RaBaSe2 (R-3m)

This crystal was derived from RaSrSe2 (R-3m; itself a constructed crystal) by replacing Sr by Ba.

Method
We optimised the atoms and lattice with plane-wave HSE06 in our DFT code, keeping the symmetry. For comparison we relaxed it with r2SCAN (our DFT code), r2SCAN+SOC (our DFT code) and the machine-learned potential PET-MAD-S 1.6.

Computing times, on virtual CPUs of a shared AMD EPYC server
Method | k-points | One run
HSE06 (our DFT code) | 8×8×8 | 44 s on 12 CPUs
r2SCAN (our DFT code) | 8×8×8 | 58 s on 1 CPU
r2SCAN+SOC (our DFT code) | 8×8×8 | 65 s on 2 CPUs
DD-r2SCANH (VASP) | 4×4×4 | not given
PET-MAD-S 1.6 | n/a | under 1 s on 1 CPU
One run is the wall time to compute the 4-atom cell from scratch, at fixed geometry with those k-points, plus any analysis of its bands, orbitals and charges, which differs between methods. One run of DD-r2SCANH (VASP) leaves out the run for its permittivity.

Structure
Trigonal, R-3m (No. 166, hexagonal axes), with a = 4.759 Å, c = 23.334 Å
Se 6c (0, 0, 0.2476)
Ba 3b (0, 0, 1/2)
Ra 3a (0, 0, 0)

Ba has 6 Se at 3.33 Å; Ra has 6 Se at 3.40 Å.

Properties
Property | HSE06 | r2SCAN | r2SCAN+SOC | PET-MAD-S 1.6
Band gap (eV) | 2.93 | 2.50 | 2.35 | n/a
Formation energy (eV/atom) | −2.210 | −2.316 | −2.316 | −2.316
Volume per atom (Å³) | 38.14 | 38.40 | 38.33 | 38.24
Bulk modulus (GPa) | n/a | n/a | n/a | 35
Harmonic-mean electron mass (m_e) | n/a | 0.429 | 0.427 | n/a
Harmonic-mean hole mass (m_e) | n/a | 0.53 | 0.49 | n/a
Shear modulus (GPa) | n/a | n/a | n/a | 23
Debye temperature from elasticity (K) | n/a | n/a | n/a | 197
Highest TO phonon at Γ (cm⁻¹) | 134 | 134 | n/a | 139

In HSE06 the gap is indirect.

Stability
At 0 K, HSE06 finds no imaginary vibration at the zone centre.